Relaxed structures from a DFT study of a Si vacancy near the interface of SiO2 on 4H-SiC(11-20)

They can include metastable forms and reference structures, such as a clean host or a free molecule. Learned potentials proposed many of the starting structures, and made any amorphous part.

A periodic cell (C80H4O57Si105, charge +2), relaxed in r2SCAN:
246
Lattice="10.6618 0 0 0 10.0772 0 0.455 0.5969 26.1351" pbc="T T T"
Si 8.173 0.286 0.439
C 8.138 2.154 0.48
Si 2.909 0.186 0.621
C 2.848 2.105 0.571
Si 1.017 2.647 0.729
Si 6.352 2.642 0.735
C 0.898 4.557 0.722
Si 4.618 5.054 0.681
Si 9.873 5.409 0.699
C 10.16 7.257 0.69
C 1.206 9.515 0.705
C 6.332 4.486 0.804
Si 1.332 7.69 0.879
C 5.632 7.309 1.314
Si 0.092 0.181 2.117
Si 9.011 2.767 2.1
C 6.913 7.128 2.12
Si 8.988 7.804 2.088
C 8.884 9.68 2.092
C 0.104 2.072 2.218
Si 3.674 2.709 2.173
C 3.685 4.612 2.215
C 8.99 4.679 2.207
C 3.711 9.64 2.235
C 5.462 2.067 2.283
Si 1.891 5.197 2.255
Si 7.185 5.203 2.269
C 2.093 7.059 2.381
Si 3.882 7.754 2.395
Si 5.311 0.302 2.552
Si 8.13 0.228 3.72
C 2.779 2.097 3.725
C 8.132 2.12 3.689
C 9.848 7.151 3.691
C 0.98 9.631 3.699
Si 2.742 0.206 3.785
Si 0.984 2.708 3.771
Si 6.367 2.728 3.819
C 0.993 4.594 3.777
C 6.332 4.601 3.811
Si 4.561 5.225 3.821
Si 9.878 5.246 3.763
Si 1.024 7.742 3.789
C 6.366 9.623 3.786
C 4.602 7.117 3.926
Si 6.344 7.729 3.851
Si 0.113 0.194 5.294
C 0.12 2.083 5.302
C 5.447 2.088 5.319
Si 3.662 2.712 5.31
Si 9.012 2.719 5.286
C 3.658 4.594 5.317
C 9.009 4.606 5.299
Si 1.879 5.226 5.332
Si 7.238 5.227 5.348
C 1.87 7.125 5.338
C 7.261 7.12 5.325
Si 9.019 7.76 5.296
C 3.651 9.643 5.308
C 9 9.65 5.258
Si 5.426 0.205 5.37
Si 3.647 7.747 5.386
Si 8.12 0.197 6.834
C 2.778 2.084 6.834
C 8.114 2.09 6.818
C 9.893 7.129 6.832
C 0.996 9.638 6.832
C 6.341 9.63 6.848
Si 2.767 0.195 6.869
Si 1 2.709 6.865
Si 6.338 2.713 6.875
C 1.004 4.595 6.858
C 6.337 4.6 6.861
Si 4.558 5.226 6.875
Si 9.894 5.231 6.856
C 4.561 7.122 6.877
Si 0.999 7.749 6.879
Si 6.341 7.74 6.871
Si 10.772 0.191 8.394
C 5.445 2.081 8.394
C 10.774 2.083 8.395
Si 3.666 2.704 8.392
Si 9.001 2.709 8.388
C 3.673 4.59 8.394
C 9.006 4.597 8.379
Si 1.897 5.225 8.41
Si 7.232 5.225 8.41
C 1.899 7.122 8.394
C 7.234 7.119 8.385
Si 3.675 7.742 8.414
Si 9.007 7.747 8.388
C 3.666 9.632 8.385
C 8.997 9.636 8.365
Si 5.441 10.266 8.408
C 2.774 2.072 9.908
C 8.108 2.08 9.916
C 1.015 4.591 9.939
C 6.346 4.589 9.935
Si 4.57 5.218 9.945
Si 9.902 5.224 9.927
C 4.576 7.111 9.916
C 9.905 7.119 9.911
Si 1.014 7.744 9.94
Si 6.35 7.74 9.932
C 0.997 9.635 9.925
C 6.332 9.629 9.924
Si 2.774 10.258 9.938
Si 8.109 10.262 9.923
Si 1 2.704 9.956
Si 6.333 2.701 9.952
C 7.267 7.113 11.444
C 8.994 9.632 11.45
C 5.434 2.076 11.484
C 10.763 2.091 11.505
Si 3.658 2.69 11.45
Si 8.993 2.702 11.468
C 3.684 4.571 11.47
C 9.023 4.59 11.453
Si 1.918 5.221 11.487
Si 7.245 5.217 11.476
C 1.915 7.114 11.458
Si 3.689 7.722 11.452
Si 9.036 7.745 11.465
C 3.664 9.613 11.465
Si 5.428 10.262 11.474
Si 10.769 10.269 11.481
C 2.728 2.042 12.922
C 4.637 7.041 12.913
C 8.075 2.054 12.992
Si 6.322 2.693 13.049
C 6.368 4.575 13.024
Si 4.587 5.164 13.025
Si 9.941 5.239 12.978
C 9.942 7.121 13.001
Si 1.061 7.75 13.018
Si 6.371 7.744 12.963
C 0.987 9.626 13.008
C 6.292 9.634 12.995
Si 2.753 10.239 13.008
Si 8.07 10.234 12.993
Si 1.011 2.733 13.063
C 1.072 4.628 13.052
Si 8.968 2.735 14.444
Si 3.849 7.682 14.419
Si 3.56 2.593 14.456
C 9.029 4.614 14.483
Si 7.28 5.301 14.504
C 2.064 7.209 14.531
C 7.254 7.159 14.496
Si 9.01 7.707 14.533
C 3.71 9.524 14.499
C 8.976 9.563 14.468
Si 10.684 10.225 14.513
C 5.351 2.035 14.573
C 10.713 2.043 14.572
C 3.718 4.497 14.612
Si 1.984 5.329 14.613
Si 5.441 10.218 14.601
H 8.484 9.942 15.373
H 2.864 2.067 15.645
O 4.755 7.254 15.749
O 0.951 5.061 15.836
O 3.051 9.466 15.827
O 6.197 9.451 15.848
O 5.473 2.682 15.886
O 6.432 5.003 15.867
Si 10.006 5.317 15.927
O 9.692 6.928 15.854
O 0.55 9.477 15.863
O 8.456 2.333 15.966
O 0.348 2.445 15.969
Si 4.992 4.271 16.012
Si 6.298 7.803 15.975
Si 1.762 8.406 15.959
Si 9.701 2.8 16.93
O 9.596 4.416 17.226
O 1.607 7.581 17.329
O 6.991 7.429 17.403
O 4.394 4.557 17.472
O 9.758 2.024 18.311
Si 1.734 7.771 18.919
Si 7.216 8.079 18.882
Si 4.586 4.272 19.038
O 8.651 8.843 18.953
O 5.907 9.021 19.049
O 3.321 8.017 19.131
O 4.032 2.834 19.44
O 0.668 8.909 19.37
O 6.136 4.31 19.463
O 3.774 10.426 19.51
Si 4.445 9.001 19.721
O 1.407 6.454 19.82
Si 9.382 2.094 19.871
O 3.787 5.365 19.89
Si 9.864 9.199 19.985
O 7.838 2.45 20.099
O 7.243 7.061 20.145
Si 3.385 1.662 20.294
O 1.793 1.895 20.353
O 9.722 0.649 20.464
O 10.242 3.198 20.681
Si 6.936 3.633 20.691
Si 2.485 5.7 20.769
Si 1.042 2.961 21.293
O 4.661 8.63 21.28
O 1.82 4.371 21.395
O 7.761 4.824 21.397
O 9.72 8.4 21.381
Si 7.208 6.325 21.582
O 3.881 1.543 21.84
O 5.99 3.013 21.835
O 3.027 6.629 21.992
O 5.681 6.348 22.154
Si 4.437 7.379 22.26
Si 5.092 2.064 22.749
O 0.985 2.325 22.8
O 8.138 6.973 22.756
Si 9.038 8.31 22.82
O 8.064 9.517 23.291
O 5.924 0.846 23.418
O 4.391 8.036 23.738
O 8.229 2.003 23.9
O 10.233 8.224 23.933
O 4.515 2.901 24.002
Si 7.362 0.635 24.101
O 10.089 3.905 24.136
Si 0.871 3.168 24.152
O 2.227 4.063 24.34
O 7.564 4.49 24.396
Si 8.686 3.321 24.707
Si 3.637 3.667 25.074
O 6.8 7.176 25.224
Si 4.22 8.394 25.257
Si 10.523 8.971 25.317
Si 7.616 5.739 25.433
O 1.306 9.786 25.41
O 4.339 5.093 25.484
O 9.592 10.266 25.488
O 0.803 2.421 25.599
O 9.205 5.93 25.646
O 4.164 10 25.593
H 6 2.766 25.744
O 7.21 10.508 25.781
O 2.877 7.714 25.888
H 1.892 5.542 25.989
C 5.792 7.571 26.118

A periodic cell (C80H4O57Si105, charge +2), relaxed in r2SCAN:
246
Lattice="10.6618 0 0 0 10.0772 0 0.455 0.5969 26.1351" pbc="T T T"
C 8.049 2.149 0.532
Si 2.822 0.167 0.602
C 2.808 2.087 0.555
C 6.51 9.249 0.627
Si 8.173 0.249 0.72
Si 0.99 2.649 0.743
Si 6.28 2.765 0.747
Si 4.473 5.209 0.711
C 10.056 7.274 0.727
C 1.109 9.534 0.733
C 0.9 4.551 0.751
C 6.257 4.694 0.8
Si 9.903 5.403 0.765
C 6.841 7.799 0.788
Si 1.164 7.697 0.887
Si 9.001 2.762 2.143
C 7.26 7.22 2.098
Si 5.489 0.107 2.179
Si 0.146 0.21 2.213
C 5.458 2.02 2.22
C 0.106 2.087 2.246
Si 3.681 2.66 2.159
C 3.649 4.565 2.232
C 8.996 4.665 2.234
Si 9.106 7.832 2.23
C 3.708 9.603 2.151
C 9.034 9.7 2.231
Si 1.868 5.16 2.282
Si 7.225 5.287 2.273
Si 3.667 7.72 2.282
C 1.967 7.033 2.355
Si 2.809 0.179 3.75
C 2.792 2.07 3.714
C 8.132 2.116 3.713
C 4.629 7.106 3.72
Si 6.386 7.782 3.742
C 1.04 9.627 3.742
C 6.373 9.644 3.731
Si 8.146 0.229 3.774
Si 1.002 2.694 3.79
Si 6.352 2.697 3.766
C 0.996 4.575 3.806
C 6.343 4.607 3.773
Si 4.567 5.204 3.776
Si 9.892 5.229 3.798
C 9.909 7.135 3.768
Si 1.032 7.742 3.829
Si 0.142 0.189 5.313
Si 5.47 0.195 5.297
C 0.129 2.076 5.314
C 5.465 2.086 5.294
Si 3.684 2.698 5.289
Si 9.017 2.714 5.3
C 3.681 4.589 5.298
C 9.012 4.601 5.315
Si 1.905 5.215 5.337
Si 7.239 5.224 5.326
C 1.923 7.114 5.33
C 7.255 7.122 5.261
Si 3.694 7.745 5.307
Si 9.026 7.756 5.319
C 3.698 9.628 5.274
C 9.023 9.645 5.292
Si 2.802 0.184 6.842
Si 8.135 0.192 6.849
C 2.799 2.077 6.818
C 8.129 2.084 6.828
C 6.353 4.595 6.847
C 4.588 7.114 6.815
C 9.915 7.123 6.839
Si 6.362 7.746 6.832
C 1.027 9.63 6.838
C 6.358 9.633 6.821
Si 1.02 2.701 6.866
Si 6.353 2.706 6.855
C 1.022 4.59 6.86
Si 4.578 5.217 6.853
Si 9.909 5.226 6.863
Si 1.03 7.743 6.873
C 5.464 2.078 8.382
C 10.793 2.08 8.397
Si 3.686 2.699 8.378
Si 9.018 2.705 8.391
C 3.692 4.588 8.38
C 9.023 4.593 8.383
Si 1.916 5.22 8.408
Si 7.248 5.223 8.396
C 1.922 7.116 8.389
C 7.252 7.119 8.359
Si 3.696 7.739 8.376
Si 9.027 7.745 8.391
C 3.691 9.626 8.366
C 9.019 9.633 8.374
Si 5.466 10.261 8.384
Si 10.796 10.264 8.397
C 2.793 2.07 9.898
C 8.125 2.078 9.919
Si 6.35 2.7 9.942
C 1.032 4.589 9.939
C 6.363 4.589 9.927
Si 4.587 5.216 9.931
Si 9.919 5.222 9.929
C 4.594 7.109 9.89
C 9.924 7.117 9.915
Si 1.034 7.742 9.938
Si 6.368 7.741 9.915
C 1.018 9.633 9.927
C 6.351 9.63 9.913
Si 2.796 10.255 9.923
Si 8.128 10.26 9.926
Si 1.019 2.702 9.956
Si 3.675 2.691 11.442
C 7.281 7.115 11.438
Si 3.707 7.723 11.434
C 5.451 2.077 11.479
C 10.78 2.091 11.509
Si 9.009 2.702 11.469
C 3.7 4.573 11.461
C 9.038 4.59 11.455
Si 1.933 5.221 11.486
Si 7.26 5.218 11.471
C 1.931 7.114 11.459
Si 9.053 7.746 11.467
C 3.683 9.613 11.454
C 9.012 9.632 11.454
Si 5.447 10.262 11.464
Si 10.787 10.269 11.483
C 2.743 2.045 12.916
C 4.651 7.045 12.901
C 8.09 2.056 12.994
Si 6.337 2.697 13.047
C 6.382 4.58 13.022
Si 4.601 5.168 13.017
Si 9.954 5.24 12.98
C 9.954 7.123 13.007
Si 6.386 7.748 12.962
Si 1.075 7.752 13.021
C 1.003 9.628 13.013
C 6.31 9.638 12.993
Si 2.77 10.242 12.999
Si 8.088 10.236 12.996
Si 1.026 2.734 13.069
C 1.085 4.631 13.054
Si 3.572 2.599 14.45
Si 8.98 2.737 14.447
Si 3.858 7.687 14.406
C 9.04 4.617 14.486
Si 7.29 5.306 14.507
C 2.076 7.214 14.54
C 7.263 7.166 14.51
Si 9.023 7.71 14.541
C 3.726 9.529 14.489
C 8.992 9.565 14.474
Si 10.702 10.224 14.523
C 5.362 2.045 14.575
C 10.727 2.043 14.588
C 3.729 4.505 14.605
Si 1.995 5.334 14.613
Si 5.454 10.226 14.596
H 8.498 9.945 15.378
H 2.868 2.079 15.637
O 4.756 7.26 15.741
O 0.963 5.062 15.839
O 3.065 9.485 15.815
O 5.474 2.696 15.89
O 6.439 5.011 15.871
Si 10.017 5.316 15.93
O 9.701 6.928 15.865
O 0.563 9.47 15.876
O 6.202 9.463 15.851
O 8.455 2.338 15.966
O 0.347 2.438 15.993
Si 4.994 4.287 16.009
Si 6.291 7.815 15.987
Si 1.789 8.414 15.973
Si 9.691 2.8 16.943
O 9.604 4.418 17.232
O 1.679 7.615 17.366
O 4.382 4.603 17.463
O 6.915 7.468 17.456
O 9.7 2.033 18.334
Si 7.162 8.097 18.938
Si 4.563 4.253 19.018
Si 1.736 7.771 18.966
O 8.608 8.843 18.975
O 5.86 9.033 19.201
O 4.072 2.757 19.306
O 3.318 7.979 19.275
O 6.114 4.351 19.447
O 0.641 8.898 19.385
O 3.679 10.382 19.684
Si 9.319 2.082 19.893
O 3.711 5.248 19.942
O 1.383 6.452 19.856
Si 4.406 8.987 19.894
Si 9.832 9.184 19.996
O 7.772 2.44 20.13
O 7.216 7.076 20.2
Si 3.313 1.727 20.258
O 1.729 2.014 20.257
O 9.682 0.634 20.477
O 10.154 3.185 20.727
Si 6.907 3.674 20.68
Si 2.435 5.678 20.818
Si 0.972 2.974 21.307
O 7.769 4.839 21.398
O 9.689 8.354 21.383
O 1.697 4.404 21.469
O 4.613 8.61 21.467
Si 7.183 6.32 21.622
O 3.717 1.78 21.827
O 5.9 3.146 21.814
O 3.009 6.58 22.059
O 5.656 6.281 22.186
Si 4.42 7.299 22.38
Si 4.997 2.177 22.696
O 0.95 2.287 22.797
O 8.045 7.019 22.837
Si 8.972 8.353 22.808
O 8.011 9.612 23.126
O 5.798 0.855 23.152
Si 7.161 0.608 23.966
O 7.944 2.038 24.012
O 4.516 2.942 24.033
O 4.473 7.793 23.955
O 10.113 8.295 23.972
O 9.975 3.79 24.08
Si 0.797 3.131 24.153
O 2.161 4.029 24.343
O 7.544 4.639 24.486
Si 8.569 3.334 24.745
Si 3.586 3.685 25.088
Si 3.906 8.315 25.332
Si 10.33 9.027 25.378
O 4.25 5.131 25.52
Si 7.721 5.891 25.543
O 3.939 9.926 25.508
O 1.032 9.954 25.487
O 6.573 10.205 25.455
O 9.222 10.21 25.524
O 0.714 2.451 25.633
H 5.984 2.933 25.703
O 9.32 5.818 25.659
O 2.457 7.715 25.704
O 7.399 7.676 25.795
H 1.887 5.544 26.02

A periodic cell (C80H4O57Si105), relaxed in r2SCAN:
246
Lattice="10.6618 0 0 0 10.0772 0 0.455 0.5969 26.1351" pbc="T T T"
C 8.14 2.163 0.542
Si 2.781 0.179 0.616
C 2.811 2.095 0.588
C 6.396 9.884 0.612
Si 8.205 0.289 0.719
Si 4.589 5.192 0.686
Si 9.853 5.365 0.737
C 4.389 7.036 0.653
C 10.043 7.228 0.743
Si 1.007 2.663 0.769
Si 6.34 2.755 0.78
C 0.894 4.555 0.755
C 6.327 4.605 0.807
C 1.063 9.531 0.756
Si 1.167 7.687 0.884
Si 0.129 0.199 2.238
Si 5.392 0.179 2.224
Si 3.684 2.695 2.183
Si 9.023 2.776 2.157
C 3.667 4.571 2.224
Si 9.019 7.798 2.212
C 3.648 9.634 2.199
C 9.016 9.689 2.232
C 0.116 2.083 2.269
C 5.455 2.063 2.268
C 9.005 4.653 2.256
Si 1.891 5.182 2.268
Si 7.215 5.272 2.273
C 7.307 7.12 2.341
Si 3.741 7.738 2.261
C 1.98 7.053 2.366
C 2.787 2.082 3.743
C 8.125 2.118 3.725
C 6.343 9.648 3.737
Si 2.785 0.191 3.761
Si 8.117 0.227 3.762
Si 1.006 2.709 3.798
Si 6.343 2.717 3.792
C 1.002 4.589 3.809
C 6.332 4.6 3.803
Si 4.563 5.219 3.772
Si 9.892 5.244 3.791
C 4.598 7.121 3.789
C 9.909 7.144 3.779
Si 1.03 7.743 3.825
Si 6.365 7.76 3.766
C 1.019 9.632 3.773
Si 0.121 0.193 5.315
Si 5.453 0.196 5.3
C 0.119 2.084 5.327
C 5.454 2.087 5.322
Si 3.675 2.709 5.296
Si 9.008 2.722 5.296
C 3.674 4.597 5.314
C 9.006 4.609 5.324
Si 1.9 5.226 5.334
Si 7.227 5.236 5.327
C 7.238 7.132 5.329
Si 3.688 7.746 5.317
Si 9.01 7.756 5.314
C 3.679 9.636 5.299
C 9.001 9.65 5.299
C 1.91 7.122 5.351
Si 2.788 0.19 6.844
Si 8.118 0.196 6.844
C 2.786 2.084 6.837
C 8.117 2.091 6.84
C 4.573 7.122 6.849
C 6.341 9.639 6.839
Si 1.008 2.709 6.866
Si 6.34 2.712 6.861
C 1.011 4.597 6.87
C 6.343 4.6 6.865
Si 4.568 5.227 6.854
Si 9.898 5.233 6.858
C 9.903 7.13 6.853
Si 1.017 7.749 6.872
Si 6.347 7.75 6.855
C 1.01 9.638 6.854
Si 10.782 0.192 8.396
C 5.45 2.084 8.398
C 10.78 2.086 8.408
Si 3.672 2.706 8.38
Si 9.005 2.711 8.389
C 3.68 4.594 8.392
C 9.012 4.6 8.392
Si 1.905 5.227 8.405
Si 7.236 5.229 8.398
C 1.909 7.123 8.402
C 7.241 7.124 8.388
Si 3.685 7.744 8.382
Si 9.015 7.75 8.39
C 3.675 9.633 8.382
C 9.005 9.639 8.383
Si 5.451 10.267 8.385
C 2.78 2.076 9.909
C 8.112 2.084 9.928
Si 6.336 2.706 9.943
C 1.021 4.595 9.946
C 6.352 4.594 9.938
Si 4.576 5.222 9.931
Si 9.908 5.228 9.925
C 4.582 7.116 9.906
C 9.914 7.123 9.923
Si 1.023 7.748 9.936
Si 6.357 7.746 9.921
C 1.004 9.64 9.937
C 6.338 9.636 9.924
Si 2.783 10.261 9.924
Si 8.115 10.266 9.923
Si 1.006 2.708 9.954
Si 3.662 2.696 11.442
C 7.273 7.12 11.446
Si 3.696 7.729 11.436
C 5.438 2.083 11.486
C 10.766 2.096 11.516
Si 8.996 2.708 11.467
C 3.689 4.578 11.467
C 9.027 4.596 11.46
Si 1.922 5.226 11.483
Si 7.25 5.224 11.469
C 1.922 7.12 11.463
Si 9.043 7.752 11.464
C 3.671 9.619 11.462
C 8.999 9.638 11.459
Si 5.435 10.268 11.463
Si 10.775 10.274 11.481
C 2.73 2.049 12.922
C 4.643 7.05 12.906
C 8.078 2.062 13
Si 6.325 2.702 13.044
C 6.372 4.584 13.025
Si 4.591 5.172 13.013
Si 9.943 5.246 12.977
C 9.947 7.129 13.008
Si 1.067 7.757 13.016
Si 6.378 7.752 12.957
C 0.992 9.634 13.017
C 6.299 9.643 12.994
Si 2.758 10.246 12.998
Si 8.077 10.242 12.995
Si 1.012 2.739 13.067
C 1.075 4.636 13.055
Si 3.562 2.604 14.448
Si 8.969 2.744 14.448
Si 3.853 7.692 14.407
C 9.031 4.624 14.486
Si 7.28 5.312 14.504
C 2.07 7.218 14.533
C 7.257 7.171 14.5
Si 9.015 7.716 14.534
C 3.715 9.533 14.489
C 8.982 9.572 14.476
Si 10.692 10.229 14.522
C 5.351 2.049 14.57
C 10.715 2.049 14.589
C 3.72 4.509 14.602
Si 1.986 5.338 14.607
Si 5.443 10.232 14.588
H 8.489 9.948 15.38
H 2.867 2.088 15.642
O 4.757 7.272 15.743
O 0.954 5.068 15.835
O 3.054 9.485 15.817
O 6.195 9.474 15.843
O 5.471 2.699 15.884
O 6.428 5.018 15.868
Si 10.009 5.327 15.924
O 9.696 6.937 15.859
O 0.555 9.473 15.874
O 0.337 2.448 15.994
O 8.447 2.351 15.971
Si 4.985 4.288 16.002
Si 6.297 7.826 15.972
Si 1.778 8.411 15.964
Si 9.683 2.816 16.945
O 9.595 4.435 17.228
O 1.662 7.584 17.336
O 4.357 4.588 17.447
O 6.975 7.476 17.407
O 9.701 2.061 18.336
Si 1.772 7.758 18.935
Si 7.206 8.074 18.908
Si 4.557 4.237 19.003
O 8.658 8.805 19.002
O 5.914 9.032 19.134
O 3.355 8.006 19.168
O 3.931 2.809 19.335
O 6.123 4.192 19.36
O 0.686 8.89 19.353
O 3.766 10.408 19.572
O 1.449 6.435 19.822
Si 4.452 8.992 19.815
Si 9.352 2.08 19.908
O 3.819 5.325 19.914
Si 9.893 9.174 20.01
O 7.195 6.985 20.093
O 7.796 2.367 20.166
Si 3.314 1.674 20.269
O 1.718 1.888 20.303
O 9.741 0.632 20.448
O 10.2 3.182 20.728
Si 6.879 3.59 20.658
Si 2.512 5.672 20.792
Si 1.017 2.936 21.313
O 7.718 4.777 21.326
O 1.81 4.343 21.371
O 9.824 8.408 21.418
O 4.627 8.622 21.374
Si 7.194 6.281 21.555
O 3.76 1.645 21.825
O 5.848 3.09 21.776
O 3.046 6.587 22.02
O 5.691 6.349 22.165
Si 4.44 7.356 22.366
O 8.231 6.901 22.609
Si 5.009 2.107 22.72
O 1.02 2.285 22.805
Si 9.029 8.271 22.81
O 7.998 9.489 23.117
O 5.893 0.835 23.164
O 4.368 7.953 23.856
Si 7.26 0.548 23.961
O 4.508 2.861 24.043
O 10.027 3.749 24.049
O 10.137 8.245 23.992
O 8.094 1.922 24.055
Si 0.852 3.128 24.171
O 2.213 4.023 24.339
O 7.548 4.446 24.442
Si 8.644 3.287 24.775
O 7.07 7.23 25.02
Si 3.629 3.664 25.117
Si 3.969 8.393 25.331
Si 7.64 5.823 25.385
Si 10.266 8.953 25.426
O 4.325 5.079 25.511
O 0.899 9.98 25.549
O 3.874 10.032 25.473
O 6.484 10.282 25.53
O 0.753 2.455 25.646
O 9.061 10.052 25.551
O 9.281 5.706 25.652
O 2.477 7.784 25.691
H 6.039 2.828 25.769
H 1.883 5.54 26.02

A periodic cell (C80H4O57Si105, charge -1, net moment 1 μB), relaxed in r2SCAN:
246
Lattice="10.6618 0 0 0 10.0772 0 0.455 0.5969 26.1351" pbc="T T T"
Si 6.741 9.233 0.299
C 8.147 2.394 0.48
Si 2.78 0.154 0.624
C 2.83 2.077 0.584
Si 4.591 5.176 0.741
C 4.726 7.082 0.687
C 6.301 7.421 0.669
Si 1.017 2.624 0.773
Si 6.34 2.679 0.775
C 0.926 4.518 0.78
C 6.313 4.534 0.842
Si 9.905 5.336 0.811
C 10.073 7.177 0.777
C 1.03 9.522 0.764
Si 1.182 7.676 0.877
Si 9.026 2.688 2.13
C 7.163 7.08 2.07
Si 0.06 0.139 2.245
Si 5.541 0.155 2.193
Si 3.712 2.655 2.19
C 3.684 4.542 2.247
Si 9.014 7.79 2.222
C 3.71 9.614 2.184
C 0.126 2.036 2.264
C 5.482 2.033 2.279
C 9.021 4.602 2.292
Si 1.913 5.16 2.284
Si 7.237 5.196 2.302
Si 3.766 7.714 2.252
C 9.033 9.595 2.338
C 2.013 7.035 2.357
Si 2.819 0.15 3.748
Si 8.153 0.162 3.746
C 2.807 2.046 3.744
C 8.143 2.068 3.73
Si 6.37 7.721 3.716
Si 1.019 2.663 3.788
Si 6.372 2.67 3.795
C 1.024 4.548 3.819
C 6.35 4.56 3.826
Si 4.581 5.189 3.787
Si 9.912 5.197 3.815
C 4.611 7.087 3.79
C 9.905 7.08 3.785
Si 1.034 7.714 3.809
C 1.054 9.6 3.777
C 6.365 9.599 3.773
Si 0.141 0.149 5.31
Si 5.479 0.151 5.302
C 0.139 2.045 5.331
C 5.473 2.048 5.329
Si 3.695 2.67 5.293
Si 9.024 2.673 5.29
C 3.692 4.561 5.326
C 9.025 4.56 5.345
Si 1.916 5.192 5.336
Si 7.253 5.197 5.332
C 1.922 7.087 5.348
C 7.261 7.092 5.281
Si 3.7 7.717 5.311
Si 9.034 7.73 5.31
C 3.702 9.604 5.307
C 9.021 9.616 5.342
Si 2.806 0.157 6.84
C 2.804 2.052 6.843
C 4.591 7.091 6.848
Si 6.368 7.719 6.826
Si 8.141 0.159 6.856
C 8.135 2.055 6.851
Si 1.025 2.675 6.862
Si 6.36 2.677 6.859
C 1.03 4.564 6.879
C 6.362 4.568 6.874
Si 4.587 5.197 6.855
Si 9.916 5.199 6.863
C 9.919 7.095 6.863
Si 1.033 7.718 6.868
C 1.03 9.606 6.866
C 6.362 9.605 6.854
C 5.468 2.056 8.406
C 10.797 2.058 8.416
Si 3.69 2.677 8.379
Si 9.021 2.682 8.389
C 3.698 4.566 8.399
C 9.03 4.57 8.404
Si 1.923 5.199 8.405
Si 7.255 5.201 8.397
C 1.927 7.095 8.407
C 7.258 7.096 8.379
Si 3.704 7.718 8.378
Si 9.034 7.723 8.39
C 3.694 9.606 8.389
C 9.024 9.611 8.407
Si 5.471 10.236 8.385
Si 10.8 10.24 8.398
C 2.796 2.053 9.916
C 8.128 2.061 9.938
Si 6.353 2.682 9.944
C 6.369 4.572 9.944
Si 4.592 5.199 9.93
Si 9.924 5.204 9.928
C 4.6 7.093 9.91
C 9.931 7.099 9.933
Si 1.041 7.725 9.936
Si 6.375 7.723 9.913
C 1.022 9.617 9.947
C 6.355 9.612 9.934
Si 2.8 10.237 9.923
Si 8.133 10.242 9.931
Si 1.022 2.684 9.956
C 1.038 4.572 9.954
Si 3.675 2.677 11.443
Si 3.714 7.711 11.436
C 5.452 2.065 11.495
C 10.781 2.078 11.528
Si 9.011 2.689 11.47
C 3.705 4.56 11.472
C 9.043 4.577 11.468
Si 1.938 5.207 11.485
Si 7.266 5.205 11.47
C 1.938 7.102 11.473
C 7.289 7.103 11.451
Si 9.06 7.733 11.466
C 3.687 9.601 11.469
C 9.016 9.62 11.474
Si 5.452 10.249 11.465
Si 10.791 10.255 11.486
C 2.743 2.035 12.93
C 4.659 7.037 12.913
C 8.091 2.048 13.007
Si 6.338 2.69 13.049
C 6.387 4.573 13.031
Si 4.606 5.16 13.011
Si 9.958 5.231 12.979
C 9.963 7.114 13.016
Si 1.083 7.744 13.021
Si 6.394 7.74 12.961
C 1.008 9.62 13.027
C 6.315 9.631 13.002
Si 2.774 10.232 12.999
Si 8.094 10.227 13.001
Si 1.025 2.725 13.078
C 1.089 4.622 13.063
Si 3.869 7.682 14.411
Si 3.573 2.599 14.451
Si 8.977 2.735 14.452
C 9.045 4.614 14.49
Si 7.295 5.305 14.506
C 2.085 7.209 14.547
C 7.272 7.165 14.514
Si 9.032 7.704 14.539
C 3.732 9.525 14.491
C 8.997 9.559 14.485
Si 10.706 10.219 14.528
C 5.361 2.046 14.581
C 10.721 2.038 14.61
C 3.731 4.503 14.597
Si 1.999 5.328 14.611
Si 5.457 10.227 14.59
H 8.506 9.934 15.391
H 2.873 2.092 15.647
O 0.968 5.053 15.842
O 4.772 7.271 15.751
O 3.068 9.486 15.818
O 6.209 9.478 15.849
O 5.47 2.704 15.897
O 6.445 5.013 15.872
Si 10.022 5.314 15.927
O 9.712 6.926 15.867
O 0.569 9.468 15.883
O 8.434 2.349 15.969
O 0.321 2.425 16.028
Si 4.992 4.299 15.995
Si 6.309 7.831 15.986
Si 1.795 8.412 15.971
Si 9.656 2.809 16.962
O 9.597 4.432 17.233
O 4.354 4.662 17.421
O 6.96 7.522 17.446
O 1.683 7.615 17.361
O 9.598 2.077 18.366
Si 7.192 8.178 18.926
Si 4.581 4.329 18.979
Si 1.77 7.846 18.954
O 8.65 8.902 18.988
O 5.891 9.128 19.147
O 3.351 8.094 19.204
O 4.04 2.852 19.258
O 6.161 4.383 19.308
O 0.676 8.988 19.334
O 3.729 10.482 19.654
Si 9.287 2.14 19.95
O 3.769 5.358 19.897
O 1.434 6.538 19.852
Si 4.443 9.079 19.867
Si 9.883 9.24 20.016
Si 3.312 1.814 20.231
O 1.72 2.062 20.209
O 7.743 2.496 20.239
O 7.204 7.147 20.157
O 9.694 0.69 20.49
Si 6.879 3.797 20.643
O 10.17 3.247 20.718
Si 2.493 5.75 20.805
Si 0.996 3.027 21.294
O 7.784 4.944 21.31
O 1.749 4.453 21.39
O 9.846 8.397 21.388
O 4.631 8.685 21.419
Si 7.204 6.42 21.605
O 5.721 3.486 21.708
O 3.707 1.911 21.789
O 3.052 6.653 22.031
O 5.684 6.395 22.164
Si 4.445 7.407 22.401
Si 5.015 2.358 22.607
O 6.034 1.128 22.695
O 8.118 7.105 22.738
O 1.017 2.339 22.764
Si 9.05 8.425 22.798
O 8.108 9.725 22.907
Si 7.252 0.767 23.688
O 8.183 2.069 23.932
O 4.464 7.932 23.916
O 10.09 3.865 24.021
O 10.069 8.374 24.042
O 4.591 2.904 24.051
Si 0.887 3.179 24.147
O 2.279 4.029 24.305
O 7.592 4.6 24.405
Si 8.697 3.385 24.743
O 6.511 10.348 25.038
Si 3.665 3.666 25.134
Si 4.072 8.373 25.413
O 4.33 5.101 25.543
O 3.915 10.009 25.499
O 0.784 2.484 25.602
Si 7.724 5.762 25.563
O 7.309 7.354 25.583
Si 10.107 8.963 25.561
O 0.717 10.019 25.625
O 9.345 5.684 25.702
O 2.576 7.773 25.74
H 6.034 2.775 25.761
O 8.729 9.759 25.837
H 1.898 5.518 26.041
